Relaxed point defects in CsZn4Ga5Se9Te3 (P1)

Each is one defect in a periodic cell, named by the atoms that it adds and removes. Nearby atoms may have rearranged, and its site needn't be the most stable one. Unless it was free, the lattice is the bulk crystal's, which may come from another functional.

One Se vacancy (Cs3Ga15Se26Te9Zn12, charge +2), relaxed in r2SCAN+rVV10:
65
Lattice="-6.2436 3.6033 -7.6682 5.3731 -4.8875 -7.686 -8.8544 -12.0448 7.7651" pbc="T T T"
Ga -1.859 -4.379 -11.961
Zn -3.756 0.312 -10.666
Se -0.994 -3.164 -10.012
Se -4.437 -1.57 -9.402
Ga 0.806 -4.528 -9.152
Se -5.255 -8.107 -8.854
Se -0.04 -6.549 -8.227
Ga -3.513 -9.453 -7.962
Ga -6.333 -1.024 -7.988
Cs -3.507 -4.965 -7.748
Zn -7.028 -7.729 -7.198
Te -6.949 -3.373 -7.024
Te 1.935 -3.364 -7.048
Te -8.035 -10.096 -6.578
Te -1.911 -1.679 -6.649
Te -5.239 0.346 -5.991
Te -2.54 -8.124 -5.913
Se 2.749 -6.551 -5.282
Se -6.131 -6.532 -5.273
Ga -0.04 -2.91 -5.324
Ga -8.874 -2.817 -5.268
Ga -6.202 -11.297 -5.22
Se -7.113 -13.46 -4.767
Se -0.944 -5.034 -4.779
Ga -9.745 -9.662 -4.673
Ga -0.809 -9.717 -4.692
Se -9.821 -4.967 -4.749
Ga -3.58 -1.24 -4.661
Se -1.768 -11.853 -4.199
Ga -4.532 -7.964 -4.227
Se -4.462 -3.397 -4.2
Se -10.578 -11.82 -4.093
Zn 0.846 -6.298 -3.726
Zn -7.966 -6.13 -3.708
Se -8.037 -1.584 -3.376
Se 0.811 -1.612 -3.399
Se -5.348 -10.07 -3.346
Zn -2.629 -4.557 -3.054
Zn -11.505 -4.434 -3.067
Zn -8.768 -13.094 -2.982
Se -2.612 0.032 -2.862
Se 0.102 -8.48 -2.84
Se -8.777 -8.411 -2.819
Zn -3.42 -11.411 -2.469
Zn -6.128 -2.934 -2.494
Se -3.656 -6.743 -2.306
Se -12.643 -6.684 -2.245
Se -4.342 -13.589 -1.715
Se -7.048 -5.101 -1.706
Ga -10.543 -7.451 -1.617
Ga -1.853 -8.102 -1.455
Se -7.888 -11.679 -1.17
Se -1.736 -3.2 -1.236
Se -2.697 -10.143 -0.529
Ga -6.18 -13.104 -0.275
Cs -6.105 -8.469 -0.034
Cs -0.032 -0.044 -0.041
Zn -3.492 -2.858 0.449
Te -9.595 -6.974 0.709
Zn -9.236 -11.715 0.797
Te -4.484 -5.22 1.064
Te -5.195 -11.687 1.76
Se -8.786 -10.134 2.497
Ga -7.14 -11.584 3.473
Zn -10.738 -9.808 4.048

One Se vacancy (Cs3Ga15Se26Te9Zn12, charge -2), relaxed in r2SCAN+rVV10:
65
Lattice="-6.2436 3.6033 -7.6682 5.3731 -4.8875 -7.686 -8.8544 -12.0448 7.7651" pbc="T T T"
Ga -1.833 -4.297 -11.448
Zn -3.43 0.558 -10.162
Ga 0.426 -3.747 -9.683
Se -4.468 -1.543 -9.407
Se -5.304 -8.141 -8.862
Se -0.084 -6.198 -8.473
Ga -3.541 -9.496 -8.008
Ga -6.328 -0.988 -7.958
Cs -3.477 -4.904 -7.816
Zn -7.064 -7.804 -7.185
Te -6.987 -3.38 -7.064
Te 1.907 -3.432 -7.115
Te -1.801 -1.64 -6.642
Te -8.024 -10.186 -6.544
Te -2.534 -8.12 -5.973
Te -5.382 0.302 -5.896
Se -6.167 -6.564 -5.281
Se 2.748 -6.612 -5.273
Ga -8.963 -2.873 -5.343
Ga 0.084 -2.867 -5.331
Ga -6.125 -11.365 -5.244
Se -9.897 -5.044 -4.823
Se -0.947 -4.97 -4.802
Se -7.05 -13.475 -4.711
Ga -0.8 -9.719 -4.716
Ga -3.569 -1.19 -4.735
Ga -9.663 -9.911 -4.513
Ga -4.518 -7.973 -4.273
Se -1.732 -11.858 -4.181
Se -4.475 -3.364 -4.226
Se -10.476 -12.078 -3.914
Zn 0.897 -6.177 -3.791
Zn -8.065 -6.202 -3.712
Se -8.182 -1.727 -3.452
Se -5.307 -10.076 -3.375
Se 0.894 -1.663 -3.376
Zn -11.511 -4.572 -3.051
Zn -2.623 -4.482 -3.095
Se 0.086 -8.418 -2.896
Se -2.743 0.112 -2.898
Se -8.757 -8.446 -2.79
Zn -8.565 -13.333 -2.702
Zn -3.423 -11.465 -2.472
Zn -6.186 -2.825 -2.532
Se -3.651 -6.737 -2.359
Se -12.528 -6.758 -2.24
Se -7.078 -5.087 -1.776
Se -4.333 -13.605 -1.689
Ga -1.852 -8.107 -1.495
Ga -10.716 -8.121 -1.4
Se -1.79 -3.197 -1.216
Se -7.76 -11.643 -1.089
Se -2.693 -10.155 -0.553
Se -11.547 -10.152 -0.466
Ga -6.162 -13.159 -0.158
Cs -6.094 -8.527 -0.006
Cs -0.037 -0.098 -0.042
Zn -3.645 -2.602 0.373
Zn -9.597 -11.357 0.509
Te -9.56 -6.953 0.669
Te -4.525 -5.148 0.996
Te -5.099 -11.865 1.89
Se -8.708 -10.159 2.463
Ga -7.136 -11.622 3.508
Zn -10.625 -9.869 4.003

One Se vacancy (Cs3Ga15Se26Te9Zn12, charge +1, atomic moments summing to 0.5 μB), loosely relaxed in r2SCAN+rVV10:
65
Lattice="-6.2436 3.6033 -7.6682 5.3731 -4.8875 -7.686 -8.8544 -12.0448 7.7651" pbc="T T T"
Ga -1.855 -4.371 -11.963
Zn -3.695 0.415 -10.606
Se -0.994 -3.157 -10.014
Se -4.424 -1.52 -9.413
Ga 0.814 -4.515 -9.156
Se -5.251 -8.089 -8.88
Se -0.03 -6.538 -8.231
Ga -3.586 -9.525 -7.978
Ga -6.323 -1.01 -7.994
Cs -3.517 -4.968 -7.751
Zn -7.011 -7.731 -7.209
Te 1.95 -3.364 -7.054
Te -6.941 -3.354 -7.033
Te -8.02 -10.089 -6.582
Te -1.902 -1.683 -6.648
Te -5.232 0.354 -5.993
Te -2.561 -8.171 -5.93
Ga -6.149 -11.288 -5.252
Se -6.153 -6.528 -5.262
Se 2.766 -6.532 -5.29
Ga -0.007 -2.883 -5.315
Ga -8.881 -2.815 -5.273
Se -7.109 -13.436 -4.759
Se -9.828 -4.951 -4.77
Se -0.93 -5.007 -4.779
Ga -0.815 -9.721 -4.696
Ga -3.57 -1.232 -4.663
Ga -9.669 -9.622 -4.629
Se -1.749 -11.853 -4.198
Ga -4.541 -7.964 -4.241
Se -4.462 -3.384 -4.194
Se -10.561 -11.79 -4.097
Zn 0.864 -6.267 -3.73
Zn -8.031 -6.163 -3.69
Se -8.032 -1.575 -3.385
Se 0.827 -1.577 -3.408
Se -5.338 -10.067 -3.343
Zn -11.509 -4.498 -3.05
Zn -2.624 -4.549 -3.055
Zn -8.765 -13.074 -2.985
Se 0.101 -8.451 -2.855
Se -2.605 0.047 -2.868
Se -8.798 -8.371 -2.792
Zn -3.408 -11.401 -2.485
Zn -6.141 -2.943 -2.483
Se -12.577 -6.674 -2.263
Se -3.651 -6.736 -2.32
Se -4.34 -13.575 -1.71
Se -7.08 -5.091 -1.715
Ga -1.85 -8.093 -1.461
Ga -10.827 -8.171 -1.418
Se -7.881 -11.674 -1.169
Se -1.734 -3.185 -1.237
Se -2.686 -10.132 -0.537
Ga -6.165 -13.081 -0.255
Cs -6.133 -8.457 -0.038
Zn -3.487 -2.854 0.454
Te -9.629 -7.001 0.672
Zn -9.271 -11.685 0.765
Te -4.487 -5.211 1.054
Te -5.186 -11.689 1.779
Se -8.806 -10.116 2.467
Ga -7.137 -11.509 3.498
Zn -10.727 -9.781 4.042
Cs -8.831 -12.053 7.685

One Se vacancy (Cs3Ga15Se26Te9Zn12, charge -1, atomic moments summing to 0.6 μB), relaxed in r2SCAN+rVV10:
65
Lattice="-6.2436 3.6033 -7.6682 5.3731 -4.8875 -7.686 -8.8544 -12.0448 7.7651" pbc="T T T"
Ga -1.777 -4.363 -11.669
Zn -3.435 0.574 -10.169
Ga 0.372 -3.912 -9.673
Se -4.452 -1.538 -9.399
Se -5.285 -8.125 -8.853
Se -0.07 -6.26 -8.414
Ga -3.556 -9.509 -7.98
Ga -6.333 -0.995 -7.985
Cs -3.488 -4.912 -7.762
Zn -7.051 -7.792 -7.179
Te 1.839 -3.433 -7.201
Te -6.982 -3.355 -7.037
Te -1.819 -1.658 -6.654
Te -8.017 -10.175 -6.546
Te -2.541 -8.133 -5.953
Te -5.317 0.325 -5.946
Se -6.165 -6.56 -5.263
Ga 0.071 -2.866 -5.344
Ga -8.94 -2.819 -5.305
Ga -6.137 -11.362 -5.23
Se 2.804 -6.584 -5.225
Se -9.863 -4.986 -4.793
Se -0.925 -4.977 -4.787
Se -7.066 -13.498 -4.721
Ga -0.807 -9.713 -4.693
Ga -3.547 -1.225 -4.73
Ga -9.665 -9.865 -4.539
Ga -4.524 -7.978 -4.254
Se -1.726 -11.858 -4.178
Se -4.471 -3.377 -4.21
Se -10.528 -12.034 -3.989
Zn -8.053 -6.188 -3.694
Zn 0.89 -6.204 -3.747
Se -5.317 -10.082 -3.357
Se -8.119 -1.66 -3.391
Se 0.898 -1.664 -3.405
Zn -2.622 -4.515 -3.081
Zn -11.507 -4.556 -3.034
Se 0.091 -8.426 -2.864
Se -2.765 0.105 -2.897
Zn -8.635 -13.265 -2.813
Se -8.764 -8.432 -2.797
Zn -3.411 -11.449 -2.471
Zn -6.151 -2.88 -2.479
Se -12.527 -6.751 -2.258
Se -3.657 -6.742 -2.331
Se -4.333 -13.596 -1.7
Se -7.077 -5.093 -1.738
Ga -1.855 -8.103 -1.467
Ga -10.719 -8.108 -1.403
Se -1.773 -3.181 -1.229
Se -7.823 -11.695 -1.122
Se -2.69 -10.152 -0.537
Se -11.552 -10.146 -0.479
Ga -6.173 -13.154 -0.194
Cs -0.035 -0.058 -0.087
Cs -6.102 -8.524 0.008
Zn -3.582 -2.642 0.4
Zn -9.627 -11.364 0.511
Te -9.572 -6.969 0.69
Te -4.51 -5.125 1.025
Te -5.124 -11.848 1.852
Se -8.729 -10.16 2.45
Ga -7.142 -11.611 3.492
Zn -10.627 -9.867 4.008

One Te vacancy (Cs3Ga15Se27Te8Zn12, charge +2), relaxed in r2SCAN+rVV10:
65
Lattice="-6.2436 3.6033 -7.6682 5.3731 -4.8875 -7.686 -8.8544 -12.0448 7.7651" pbc="T T T"
Ga -1.875 -4.403 -11.956
Zn -3.52 0.585 -10.207
Se -0.976 -3.163 -10.032
Se -4.408 -1.544 -9.43
Ga 0.817 -4.534 -9.177
Se -5.268 -8.12 -8.946
Se -0.026 -6.567 -8.258
Ga -3.527 -9.411 -7.978
Ga -6.275 -1.012 -8.009
Cs -3.464 -4.888 -7.758
Zn -6.898 -7.38 -7.4
Te 1.95 -3.418 -7.061
Te -6.956 -3.358 -7.043
Te -1.842 -1.648 -6.655
Te -5.265 0.335 -5.96
Te -2.526 -8.096 -5.945
Se 2.764 -6.552 -5.288
Ga 0.002 -2.873 -5.326
Ga -8.879 -2.81 -5.278
Se -6.244 -6.656 -5.238
Ga -5.738 -11.631 -4.982
Se -7.111 -13.478 -4.757
Se -9.861 -4.955 -4.805
Se -0.935 -5.001 -4.804
Ga -0.797 -9.704 -4.69
Ga -3.556 -1.265 -4.726
Ga -10.147 -9.67 -4.267
Ga -4.494 -7.968 -4.272
Se -10.602 -11.927 -4.167
Se -1.769 -11.834 -4.2
Se -4.47 -3.412 -4.231
Zn -8.119 -6.161 -3.683
Zn 0.867 -6.215 -3.74
Se -8.056 -1.606 -3.365
Se 0.873 -1.622 -3.442
Se -5.372 -10.045 -3.315
Zn -11.556 -4.559 -3.099
Zn -2.613 -4.524 -3.083
Zn -8.754 -13.049 -2.933
Se 0.086 -8.425 -2.857
Se -2.606 -0.004 -2.891
Se -8.834 -8.416 -2.774
Zn -3.392 -11.447 -2.45
Zn -6.122 -2.951 -2.521
Se -12.588 -6.707 -2.259
Se -3.698 -6.723 -2.337
Se -4.331 -13.595 -1.691
Se -7.094 -5.121 -1.737
Ga -1.868 -8.037 -1.488
Ga -10.837 -8.092 -1.373
Se -7.866 -11.669 -1.155
Se -1.722 -3.211 -1.237
Se -11.598 -10.165 -0.51
Se -2.728 -10.104 -0.544
Ga -6.227 -13.157 -0.281
Cs -6.148 -8.471 0.031
Zn -3.473 -2.853 0.444
Zn -9.665 -11.366 0.498
Te -9.614 -6.896 0.637
Te -4.493 -5.214 1.055
Te -5.15 -11.757 1.747
Se -8.792 -10.129 2.424
Ga -7.195 -11.556 3.471
Zn -10.647 -9.883 4.04
Cs -8.807 -12.076 7.647

One Te vacancy (Cs3Ga15Se27Te8Zn12, charge -2), loosely relaxed in r2SCAN+rVV10:
65
Lattice="-6.2436 3.6033 -7.6682 5.3731 -4.8875 -7.686 -8.8544 -12.0448 7.7651" pbc="T T T"
Ga -1.865 -4.41 -11.895
Zn -3.389 0.787 -10.153
Se -0.934 -3.11 -10.05
Se -4.395 -1.408 -9.414
Ga 0.817 -4.52 -9.168
Se -5.245 -8.436 -8.716
Se -0.033 -6.554 -8.218
Ga -6.268 -0.973 -7.977
Cs -3.511 -5.068 -7.658
Zn -7.046 -7.755 -7.212
Te 1.961 -3.386 -7.066
Te -6.944 -3.314 -7.021
Te -8.009 -10.108 -6.614
Te -1.873 -1.653 -6.63
Te -2.707 -8.449 -6.061
Te -5.248 0.365 -5.929
Ga -5.722 -11.141 -5.542
Se -6.107 -6.522 -5.282
Ga 0.011 -2.866 -5.31
Se 2.76 -6.57 -5.248
Ga -8.905 -2.839 -5.241
Se -6.985 -13.268 -4.879
Se -9.818 -4.975 -4.752
Se -0.94 -5.003 -4.768
Ga -9.67 -9.739 -4.694
Ga -0.892 -9.671 -4.689
Ga -3.56 -1.26 -4.657
Se -1.767 -11.84 -4.182
Ga -4.488 -7.981 -4.242
Se -10.639 -11.848 -4.124
Se -4.512 -3.377 -4.085
Zn -7.96 -6.2 -3.672
Zn 0.88 -6.194 -3.67
Se 0.883 -1.587 -3.459
Se -5.392 -10.019 -3.33
Se -8.048 -1.629 -3.328
Zn -8.664 -12.945 -3.144
Zn -11.558 -4.525 -3.034
Zn -2.616 -4.527 -3.032
Se -8.728 -8.448 -2.93
Se -2.607 0.098 -2.905
Se 0.104 -8.428 -2.844
Zn -3.479 -11.356 -2.507
Se -12.539 -6.738 -2.359
Se -3.64 -6.701 -2.315
Zn -6.264 -3.158 -2.313
Se -4.359 -13.571 -1.749
Se -7.285 -5.264 -1.566
Ga -1.85 -8.064 -1.46
Ga -10.461 -7.718 -1.383
Se -7.925 -11.709 -1.171
Se -1.727 -3.168 -1.199
Se -2.686 -10.098 -0.549
Se -11.46 -9.872 -0.533
Ga -6.2 -13.085 -0.297
Cs -14.972 -8.432 -0.029
Cs -6.281 -8.445 -0.033
Ga -9.714 -5.642 -0.025
Zn -9.732 -11.297 0.458
Zn -3.499 -2.875 0.488
Te -4.506 -5.223 1.091
Te -5.189 -11.74 1.728
Se -8.814 -10.097 2.374
Ga -7.172 -11.519 3.406
Zn -10.714 -9.699 3.936

One Te vacancy (Cs3Ga15Se27Te8Zn12, charge +1, atomic moments summing to 0.5 μB), relaxed in r2SCAN+rVV10:
65
Lattice="-6.2436 3.6033 -7.6682 5.3731 -4.8875 -7.686 -8.8544 -12.0448 7.7651" pbc="T T T"
Ga -1.871 -4.42 -11.952
Zn -3.449 0.613 -10.213
Se -0.989 -3.218 -10.003
Se -4.396 -1.53 -9.443
Ga 0.844 -4.552 -9.175
Se -5.289 -8.105 -8.945
Se -0.014 -6.576 -8.243
Ga -6.261 -1.002 -8.02
Ga -3.609 -9.48 -7.943
Cs -3.476 -4.892 -7.745
Zn -6.938 -7.407 -7.391
Te 1.98 -3.426 -7.066
Te -6.966 -3.345 -7.053
Te -1.83 -1.661 -6.643
Te -5.259 0.33 -5.96
Te -2.566 -8.113 -5.941
Se 2.768 -6.571 -5.29
Ga 0.032 -2.876 -5.327
Ga -8.896 -2.83 -5.276
Se -6.258 -6.644 -5.239
Ga -6.451 -11.205 -5.092
Se -9.852 -4.976 -4.793
Se -0.931 -4.996 -4.806
Se -7.124 -13.46 -4.723
Ga -0.821 -9.705 -4.701
Ga -3.539 -1.258 -4.713
Ga -9.636 -9.801 -4.466
Se -1.781 -11.839 -4.222
Ga -4.533 -7.977 -4.241
Se -4.474 -3.4 -4.214
Se -10.558 -11.937 -4.135
Zn 0.872 -6.213 -3.741
Zn -8.113 -6.185 -3.647
Se -8.058 -1.623 -3.368
Se 0.913 -1.634 -3.449
Se -5.389 -10.02 -3.277
Zn -11.567 -4.55 -3.1
Zn -2.609 -4.522 -3.084
Zn -8.762 -13.127 -2.927
Se 0.077 -8.421 -2.871
Se -2.589 0.047 -2.915
Se -8.782 -8.404 -2.709
Zn -3.449 -11.443 -2.517
Zn -6.137 -2.968 -2.49
Se -12.565 -6.726 -2.298
Se -3.698 -6.7 -2.334
Se -4.276 -13.61 -1.699
Se -7.131 -5.116 -1.691
Ga -1.878 -8.036 -1.499
Ga -10.803 -8.083 -1.379
Se -1.707 -3.195 -1.246
Se -7.847 -11.734 -1.144
Se -2.743 -10.102 -0.586
Se -11.563 -10.162 -0.501
Ga -6.15 -13.157 -0.265
Cs -14.993 -8.44 0.006
Cs -6.243 -8.487 0.062
Zn -3.463 -2.876 0.439
Zn -9.638 -11.374 0.5
Te -9.902 -6.818 0.769
Te -4.503 -5.225 1.049
Te -5.013 -11.846 1.77
Se -8.725 -10.156 2.407
Ga -7.097 -11.6 3.431
Zn -10.607 -9.792 3.995

One Te vacancy (Cs3Ga15Se27Te8Zn12, charge -1, atomic moments summing to 0.6 μB), relaxed in r2SCAN+rVV10:
65
Lattice="-6.2436 3.6033 -7.6682 5.3731 -4.8875 -7.686 -8.8544 -12.0448 7.7651" pbc="T T T"
Ga -1.861 -4.391 -11.91
Zn -3.375 0.833 -10.088
Se -0.975 -3.148 -10.001
Se -4.38 -1.396 -9.41
Ga 0.808 -4.531 -9.135
Se -5.253 -8.288 -8.872
Se -0.053 -6.562 -8.202
Ga -6.268 -0.99 -7.986
Cs -3.497 -5.026 -7.676
Zn -7.021 -7.783 -7.261
Te -6.958 -3.344 -7.065
Te 1.959 -3.386 -7.037
Te -7.991 -10.132 -6.581
Te -1.848 -1.609 -6.609
Te -2.798 -8.556 -6.151
Te -5.25 0.347 -5.937
Ga -5.941 -11.324 -5.356
Se -6.109 -6.556 -5.331
Se 2.768 -6.556 -5.267
Ga -8.902 -2.832 -5.28
Ga 0.021 -2.839 -5.286
Se -7.093 -13.424 -4.762
Se -9.832 -4.968 -4.8
Se -0.934 -4.982 -4.772
Ga -0.912 -9.71 -4.743
Ga -3.556 -1.257 -4.658
Ga -9.649 -9.716 -4.621
Ga -4.548 -8.049 -4.279
Se -1.817 -11.859 -4.23
Se -10.627 -11.818 -4.055
Se -4.506 -3.385 -4.134
Zn -7.98 -6.205 -3.773
Zn 0.896 -6.165 -3.688
Se -8.071 -1.607 -3.364
Se 0.89 -1.577 -3.406
Se -5.413 -10.068 -3.291
Zn -11.587 -4.509 -3.106
Zn -8.734 -12.995 -3.014
Zn -2.632 -4.545 -3.05
Se -8.718 -8.39 -2.856
Se 0.063 -8.416 -2.925
Se -2.616 0.049 -2.86
Zn -3.47 -11.395 -2.489
Se -3.659 -6.751 -2.387
Zn -6.231 -3.032 -2.401
Se -12.507 -6.691 -2.287
Se -4.354 -13.581 -1.697
Se -7.176 -5.217 -1.712
Ga -1.865 -8.091 -1.499
Ga -10.461 -7.654 -1.303
Se -1.738 -3.201 -1.209
Se -7.915 -11.692 -1.122
Se -2.68 -10.128 -0.557
Se -11.414 -9.798 -0.453
Ga -9.366 -5.376 -0.44
Ga -6.203 -13.092 -0.255
Cs -15.004 -8.455 0.009
Cs -6.255 -8.465 -0.005
Zn -9.689 -11.259 0.535
Zn -3.499 -2.871 0.479
Te -4.515 -5.224 1.053
Te -5.165 -11.748 1.774
Se -8.787 -10.087 2.474
Ga -7.137 -11.523 3.476
Zn -10.711 -9.766 4.021

One Te vacancy (Cs3Ga15Se27Te8Zn12, charge -3, atomic moments summing to 0.6 μB), loosely relaxed in r2SCAN+rVV10:
65
Lattice="-6.2436 3.6033 -7.6682 5.3731 -4.8875 -7.686 -8.8544 -12.0448 7.7651" pbc="T T T"
Ga -1.863 -4.427 -11.923
Zn -3.414 0.765 -10.176
Se -0.962 -3.145 -10.05
Se -4.418 -1.439 -9.446
Ga 0.822 -4.523 -9.183
Se -5.199 -8.459 -8.696
Se -0.018 -6.558 -8.248
Ga -6.265 -0.993 -7.983
Cs -3.523 -5.079 -7.68
Zn -7.013 -7.786 -7.23
Te 1.963 -3.38 -7.09
Te -6.952 -3.324 -7.015
Te -1.853 -1.666 -6.659
Te -8.009 -10.104 -6.583
Te -2.65 -8.314 -5.985
Te -5.245 0.368 -5.95
Ga -5.681 -11.21 -5.548
Se 2.758 -6.582 -5.268
Se -6.113 -6.545 -5.279
Ga 0.019 -2.87 -5.317
Ga -8.913 -2.851 -5.231
Se -7.049 -13.303 -4.833
Se -0.929 -5.017 -4.798
Ga -9.666 -9.703 -4.678
Ga -0.903 -9.662 -4.665
Se -9.829 -4.977 -4.738
Ga -3.527 -1.246 -4.7
Se -1.763 -11.831 -4.155
Ga -4.497 -7.981 -4.205
Se -4.454 -3.371 -4.153
Se -10.656 -11.831 -4.146
Zn -7.96 -6.202 -3.657
Zn 0.864 -6.239 -3.691
Se 0.872 -1.571 -3.48
Se -5.412 -10 -3.284
Se -8.032 -1.631 -3.338
Zn -8.722 -12.963 -3.131
Zn -2.599 -4.548 -3.053
Zn -11.557 -4.533 -2.985
Se -8.8 -8.412 -2.888
Se -2.601 0.089 -2.917
Se 0.121 -8.452 -2.816
Zn -3.495 -11.324 -2.497
Se -12.6 -6.727 -2.371
Zn -6.185 -3.132 -2.399
Se -3.632 -6.691 -2.276
Se -4.369 -13.553 -1.748
Se -7.155 -5.187 -1.643
Ga -1.852 -8.08 -1.449
Se -7.951 -11.704 -1.187
Ga -10.543 -7.709 -1.241
Se -1.719 -3.184 -1.211
Se -2.674 -10.108 -0.524
Se -11.529 -9.969 -0.525
Ga -6.214 -13.061 -0.305
Cs -14.955 -8.412 -0.033
Cs -6.341 -8.401 -0.041
Ga -9.484 -5.651 0.048
Zn -9.75 -11.304 0.451
Zn -3.5 -2.887 0.468
Te -4.515 -5.224 1.113
Te -5.208 -11.723 1.716
Se -8.86 -10.063 2.349
Ga -7.204 -11.476 3.383
Zn -10.733 -9.69 3.945

One Zn vacancy (Cs3Ga15Se27Te9Zn11, charge -2), relaxed in r2SCAN+rVV10:
65
Lattice="-6.2436 3.6033 -7.6682 5.3731 -4.8875 -7.686 -8.8544 -12.0448 7.7651" pbc="T T T"
Ga -1.883 -4.422 -11.934
Zn -3.466 0.62 -10.202
Se -0.994 -3.168 -10.023
Se -4.435 -1.526 -9.431
Ga 0.816 -4.52 -9.164
Se -5.361 -8.174 -8.72
Se -0.022 -6.559 -8.246
Ga -3.599 -9.496 -8.015
Ga -6.306 -1.046 -7.995
Cs -3.599 -5.046 -7.71
Te 1.942 -3.372 -7.068
Te -6.968 -3.374 -7.028
Te -7.95 -9.859 -6.599
Te -1.851 -1.669 -6.646
Te -5.279 0.335 -5.962
Te -2.563 -8.187 -5.91
Ga -6.224 -11.228 -5.332
Se -6.149 -6.55 -5.303
Se 2.743 -6.581 -5.278
Ga -8.89 -2.876 -5.257
Ga 0.012 -2.861 -5.295
Se -7.116 -13.409 -4.757
Se -0.933 -4.997 -4.805
Ga -9.627 -9.733 -4.688
Ga -0.848 -9.739 -4.653
Se -9.805 -5.004 -4.728
Ga -3.54 -1.242 -4.694
Se -1.713 -11.897 -4.152
Ga -4.604 -7.914 -4.248
Se -4.46 -3.379 -4.195
Se -10.639 -11.849 -4.13
Zn 0.835 -6.258 -3.713
Zn -7.917 -6.217 -3.726
Se -5.329 -10.082 -3.396
Se -8.064 -1.624 -3.352
Se 0.856 -1.627 -3.405
Zn -2.617 -4.556 -3.064
Zn -8.791 -13.017 -3.029
Zn -11.423 -4.476 -2.962
Se -2.61 0.067 -2.89
Se -8.806 -8.417 -2.82
Se 0.074 -8.444 -2.835
Zn -3.396 -11.348 -2.451
Zn -6.151 -2.997 -2.482
Se -12.543 -6.739 -2.292
Se -3.634 -6.704 -2.326
Se -4.357 -13.56 -1.719
Se -7.059 -5.128 -1.692
Ga -1.929 -8.162 -1.443
Ga -10.731 -8.08 -1.418
Se -7.931 -11.698 -1.163
Se -1.721 -3.194 -1.227
Se -11.601 -10.133 -0.503
Se -2.726 -10.131 -0.519
Ga -6.2 -13.071 -0.275
Cs -6.107 -8.518 -0.075
Cs -14.961 -8.336 0.066
Zn -9.695 -11.343 0.505
Zn -3.489 -2.898 0.452
Te -9.591 -6.987 0.683
Te -4.501 -5.244 1.098
Te -5.198 -11.749 1.776
Se -8.814 -10.162 2.453
Ga -7.164 -11.575 3.468
Zn -10.701 -9.74 4.011

One Zn vacancy (Cs3Ga15Se27Te9Zn11, charge -1, atomic moments summing to 0.6 μB), relaxed in r2SCAN+rVV10:
65
Lattice="-6.2436 3.6033 -7.6682 5.3731 -4.8875 -7.686 -8.8544 -12.0448 7.7651" pbc="T T T"
Ga -1.886 -4.413 -11.943
Zn -3.456 0.627 -10.247
Se -0.988 -3.151 -10.042
Se -4.423 -1.521 -9.454
Ga 0.811 -4.515 -9.179
Se -5.35 -8.187 -8.728
Se -0.028 -6.551 -8.248
Ga -6.289 -1.042 -8.006
Cs -3.589 -5.03 -7.747
Te 1.943 -3.383 -7.075
Te -6.991 -3.373 -7.048
Te -1.855 -1.678 -6.656
Te -7.774 -9.569 -6.492
Te -5.282 0.339 -5.969
Te -2.572 -8.198 -5.925
Ga -6.155 -11.217 -5.287
Se -6.34 -6.891 -5.347
Se 2.744 -6.569 -5.286
Ga -8.89 -2.863 -5.258
Ga 0.009 -2.868 -5.306
Se -7.112 -13.37 -4.791
Se -0.94 -5.002 -4.814
Ga -0.838 -9.742 -4.657
Se -9.811 -4.999 -4.737
Ga -3.557 -1.25 -4.726
Ga -9.628 -9.659 -4.638
Se -10.591 -11.812 -4.18
Ga -4.562 -8.002 -4.215
Se -4.47 -3.397 -4.207
Se -1.713 -11.896 -4.147
Zn 0.834 -6.253 -3.726
Zn -7.995 -6.227 -3.667
Se -8.063 -1.616 -3.356
Se 0.851 -1.634 -3.412
Se -5.3 -10.125 -3.325
Zn -2.61 -4.544 -3.079
Zn -8.778 -13.005 -3.034
Zn -11.431 -4.484 -2.972
Se -2.628 0.072 -2.924
Se 0.062 -8.44 -2.839
Se -8.823 -8.404 -2.741
Zn -6.141 -2.97 -2.49
Zn -3.356 -11.395 -2.407
Se -12.561 -6.725 -2.265
Se -3.678 -6.693 -2.348
Se -4.344 -13.588 -1.689
Se -7.028 -5.128 -1.717
Ga -1.941 -8.149 -1.464
Ga -10.777 -8.083 -1.377
Se -7.918 -11.697 -1.162
Se -1.725 -3.208 -1.229
Se -11.603 -10.162 -0.513
Se -2.752 -10.099 -0.505
Ga -8.954 -4.627 -0.353
Ga -6.204 -13.082 -0.263
Cs -6.111 -8.513 -0.035
Cs -14.983 -8.358 0.044
Zn -3.492 -2.887 0.449
Zn -9.688 -11.357 0.506
Te -9.589 -6.982 0.694
Te -4.501 -5.241 1.085
Te -5.199 -11.729 1.784
Se -8.807 -10.162 2.45
Ga -7.174 -11.577 3.487
Zn -10.691 -9.73 3.998
